Relaxed point defects in MgAl2Se4 (R-3m)

Each is one defect in a periodic cell, named by the atoms that it adds and removes. Nearby atoms may have rearranged, and its site needn't be the most stable one. Unless it was free, the lattice is the bulk crystal's, which may come from another functional.

Li in place of one Al atom (Al13LiMg7Se28), loosely relaxed in r2SCAN+rVV10:
49
Lattice="-9.6873 -3.3558 0 -7.7498 6.7116 0 -1.9375 -1.1186 -12.8975" pbc="T T T"
Mg -9.773 -1.049 -12.895
Mg -7.851 2.308 -12.885
Mg -11.542 -4.299 -12.808
Mg -11.726 2.128 -12.812
Se -15.554 0.025 -11.454
Se -3.924 0.001 -11.518
Se -13.596 3.396 -11.511
Se -9.81 3.451 -11.546
Se -9.655 -3.285 -11.375
Se -11.684 -0.042 -11.4
Se -7.827 0.065 -11.446
Al -15.508 0.035 -9.174
Al -7.778 0.037 -9.165
Al -3.895 0.015 -9.218
Al -13.572 3.385 -9.212
Al -9.724 3.395 -9.227
Al -9.692 -3.321 -9.092
Al -11.637 0.01 -9.115
Se -11.647 2.276 -8.151
Se -7.787 2.292 -8.168
Se -13.593 -1.131 -8.118
Se -9.697 -1.075 -8.066
Se -5.824 -1.093 -8.146
Se -15.478 2.253 -8.118
Se -9.731 5.606 -8.127
Se -9.329 -3.283 -4.966
Se -9.559 2.937 -4.98
Se -11.564 -0.12 -4.724
Se -7.563 -0.09 -4.714
Se -13.372 3.279 -4.721
Se -5.707 3.289 -4.733
Li -9.153 5.237 -4.251
Se -3.62 -0.159 -4.096
Al -9.564 -1.247 -3.757
Al -15.4 2.238 -3.774
Al -11.423 2.144 -3.735
Al -7.695 2.148 -3.745
Al -5.783 -1.28 -3.59
Al -3.803 2.281 -3.597
Se -2.402 -0.838 -2.129
Se -15.629 2.274 -1.463
Se -9.742 -1.091 -1.448
Se -11.655 2.262 -1.433
Se -7.842 2.33 -1.44
Se -5.944 -1.129 -1.319
Se -3.976 2.347 -1.327
Mg -11.676 0.04 -0.007
Mg -3.975 0.048 -0.025
Mg -13.641 3.336 -0.001

Li in place of one Al atom (Al31LiMg16Se64, charge -2), relaxed in r2SCAN+rVV10:
112
Lattice="-15.4997 0 0 -7.7498 -13.4231 0 -7.7498 4.4744 12.8975" pbc="T T T"
Se -21.309 -12.298 1.43
Se -17.43 -12.301 1.428
Se -13.57 -12.302 1.427
Se -9.691 -12.299 1.43
Se -19.371 -8.938 1.427
Se -15.5 -8.946 1.436
Se -11.629 -8.939 1.428
Se -7.75 -8.898 1.405
Se -17.441 -5.596 1.428
Se -13.558 -5.596 1.428
Se -11.585 -2.257 1.404
Se -3.915 -2.256 1.404
Se -15.5 -2.236 1.431
Se -9.697 -5.595 1.454
Se -5.803 -5.595 1.455
Se -7.75 -2.222 1.455
Al -23.248 -8.932 3.686
Al -19.378 -8.935 3.71
Al -15.499 -8.94 3.72
Al -11.62 -8.935 3.711
Al -21.307 -5.586 3.727
Al -17.442 -5.581 3.711
Al -13.556 -5.581 3.711
Al -9.691 -5.586 3.726
Al -19.381 -2.231 3.686
Al -15.499 -2.226 3.717
Al -11.618 -2.232 3.685
Al -7.75 -2.223 3.727
Al -17.436 1.127 3.716
Al -13.563 1.128 3.716
Al -9.686 1.122 3.711
Al -5.813 1.122 3.71
Se -21.316 -10.05 4.754
Se -17.44 -10.059 4.763
Se -13.559 -10.06 4.763
Se -9.681 -10.051 4.754
Se -19.364 -6.707 4.782
Se -15.499 -6.699 4.763
Se -11.634 -6.707 4.782
Se -7.749 -6.707 4.775
Se -17.446 -3.344 4.754
Se -13.553 -3.345 4.755
Se -9.691 -3.344 4.775
Se -5.808 -3.343 4.775
Se -15.499 0.01 4.77
Se -11.621 0.001 4.753
Se -7.749 0.02 4.781
Se -3.878 0.002 4.754
Se -15.501 -2.394 8.009
Se -17.571 1.191 8.011
Se -13.431 1.192 8.011
Se -23.25 -8.969 8.144
Se -15.5 -8.95 8.135
Se -27.134 -8.928 8.144
Se -19.368 -8.929 8.143
Se -25.187 -5.595 8.15
Se -21.315 -5.596 8.15
Se -17.454 -5.615 8.144
Se -13.545 -5.612 8.142
Se -23.25 -2.242 8.15
Se -19.362 -2.232 8.143
Se -11.638 -2.23 8.144
Se -21.336 1.11 8.143
Se -9.661 1.112 8.144
Li -15.499 -0.004 9.01
Al -25.208 -10.15 9.144
Al -21.292 -10.149 9.145
Al -17.36 -3.337 9.143
Al -13.64 -3.334 9.143
Al -19.317 0.053 9.145
Al -11.682 0.055 9.144
Al -17.444 -10.072 9.163
Al -13.557 -10.074 9.163
Al -23.251 -6.744 9.18
Al -19.366 -6.721 9.189
Al -15.498 -6.706 9.162
Al -11.635 -6.72 9.189
Al -21.288 -3.345 9.18
Al -9.713 -3.344 9.181
Al -7.749 0.008 9.19
Se -17.437 -3.367 11.444
Se -13.562 -3.367 11.444
Se -19.387 0.01 11.445
Se -15.499 0.005 11.405
Se -11.612 0.011 11.445
Se -17.45 3.366 11.444
Se -13.55 3.366 11.445
Se -27.13 -6.712 11.479
Se -23.249 -6.71 11.472
Se -19.368 -6.711 11.48
Se -15.5 -6.716 11.454
Se -25.188 -3.353 11.472
Se -21.312 -3.353 11.472
Se -23.25 0.009 11.48
Se -21.319 3.363 11.455
Se -9.679 3.362 11.455
Mg -15.499 -2.123 12.8
Mg -17.342 1.067 12.801
Mg -13.658 1.067 12.801
Mg -15.499 -8.945 12.892
Mg -25.19 -5.592 12.89
Mg -21.309 -5.592 12.89
Mg -17.426 -5.573 12.884
Mg -13.573 -5.573 12.883
Mg -23.249 -2.231 12.89
Mg -19.35 -2.221 12.864
Mg -11.649 -2.219 12.865
Mg -21.293 1.123 12.884
Mg -9.706 1.123 12.885
Mg -15.501 4.449 12.865
Mg -19.367 4.46 12.884
Mg -11.633 4.46 12.884

Li in place of one Al atom (Al31LiMg16Se64, charge -1, atomic moments summing to 0.7 μB), relaxed in r2SCAN+rVV10:
112
Lattice="-15.4997 0 0 -7.7498 -13.4231 0 -7.7498 4.4744 12.8975" pbc="T T T"
Se -21.297 -12.284 1.412
Se -17.418 -12.271 1.409
Se -13.555 -12.27 1.408
Se -9.682 -12.284 1.411
Se -19.362 -8.913 1.405
Se -15.481 -8.919 1.409
Se -11.599 -8.907 1.401
Se -7.734 -8.886 1.389
Se -17.429 -5.576 1.401
Se -13.525 -5.572 1.398
Se -9.659 -5.555 1.426
Se -5.788 -5.563 1.436
Se -15.487 -2.227 1.412
Se -11.575 -2.226 1.398
Se -3.89 -2.228 1.404
Se -7.732 -2.171 1.453
Al -23.234 -8.914 3.675
Al -19.364 -8.918 3.692
Al -15.485 -8.92 3.698
Al -11.604 -8.916 3.689
Al -21.295 -5.569 3.72
Al -17.429 -5.562 3.691
Al -13.539 -5.561 3.688
Al -9.673 -5.566 3.71
Al -19.368 -2.211 3.689
Al -15.486 -2.208 3.699
Al -11.604 -2.211 3.683
Al -7.738 -2.199 3.734
Al -17.423 1.143 3.698
Al -13.55 1.144 3.699
Al -9.674 1.146 3.695
Al -5.799 1.145 3.694
Se -21.301 -10.031 4.736
Se -17.425 -10.037 4.748
Se -13.542 -10.036 4.744
Se -9.668 -10.032 4.733
Se -15.482 -6.677 4.737
Se -17.43 -3.329 4.737
Se -13.539 -3.329 4.735
Se -11.606 0.022 4.74
Se -3.867 0.023 4.741
Se -19.351 -6.688 4.761
Se -11.615 -6.686 4.755
Se -7.736 -6.685 4.759
Se -9.675 -3.33 4.763
Se -5.799 -3.329 4.764
Se -15.486 0.027 4.751
Se -7.736 0.045 4.769
Se -15.483 -2.378 7.987
Se -17.547 1.213 7.99
Se -13.421 1.207 7.994
Se -27.128 -8.917 8.11
Se -23.234 -8.95 8.125
Se -19.347 -8.917 8.12
Se -15.488 -8.942 8.112
Se -25.179 -5.583 8.12
Se -21.292 -5.584 8.12
Se -17.432 -5.611 8.104
Se -13.537 -5.609 8.105
Se -23.233 -2.22 8.12
Se -19.343 -2.217 8.119
Se -11.623 -2.217 8.122
Se -21.323 1.132 8.116
Se -9.648 1.132 8.118
Li -15.483 0.007 8.942
Al -25.198 -10.122 9.116
Al -21.277 -10.127 9.118
Al -17.428 -10.057 9.15
Al -13.543 -10.055 9.146
Al -15.483 -6.697 9.141
Al -21.273 -3.332 9.145
Al -17.344 -3.338 9.102
Al -13.622 -3.337 9.107
Al -9.692 -3.332 9.147
Al -19.303 0.071 9.099
Al -11.664 0.068 9.106
Al -23.236 -6.72 9.151
Al -19.345 -6.706 9.161
Al -11.625 -6.709 9.162
Al -7.735 0.025 9.16
Se -23.231 -6.678 11.443
Se -15.487 -6.712 11.436
Se -17.415 -3.351 11.411
Se -13.543 -3.362 11.414
Se -25.171 -3.326 11.441
Se -21.284 -3.323 11.44
Se -19.317 0.023 11.416
Se -15.509 -0.015 11.385
Se -11.67 0.016 11.423
Se -21.304 3.369 11.442
Se -17.425 3.378 11.423
Se -13.569 3.352 11.428
Se -9.682 3.365 11.446
Se -27.109 -6.695 11.455
Se -19.362 -6.7 11.455
Se -23.236 0.02 11.458
Mg -23.241 -8.921 12.846
Mg -19.326 -2.209 12.837
Mg -15.464 -2.159 12.811
Mg -11.629 -2.218 12.841
Mg -27.103 -8.935 12.864
Mg -19.378 -8.943 12.871
Mg -15.49 -8.935 12.88
Mg -25.176 -5.568 12.861
Mg -21.291 -5.565 12.862
Mg -17.408 -5.569 12.86
Mg -13.556 -5.57 12.858
Mg -23.229 -2.218 12.865
Mg -21.271 1.147 12.875
Mg -17.334 1.15 12.856
Mg -13.632 1.128 12.885
Mg -9.701 1.141 12.878
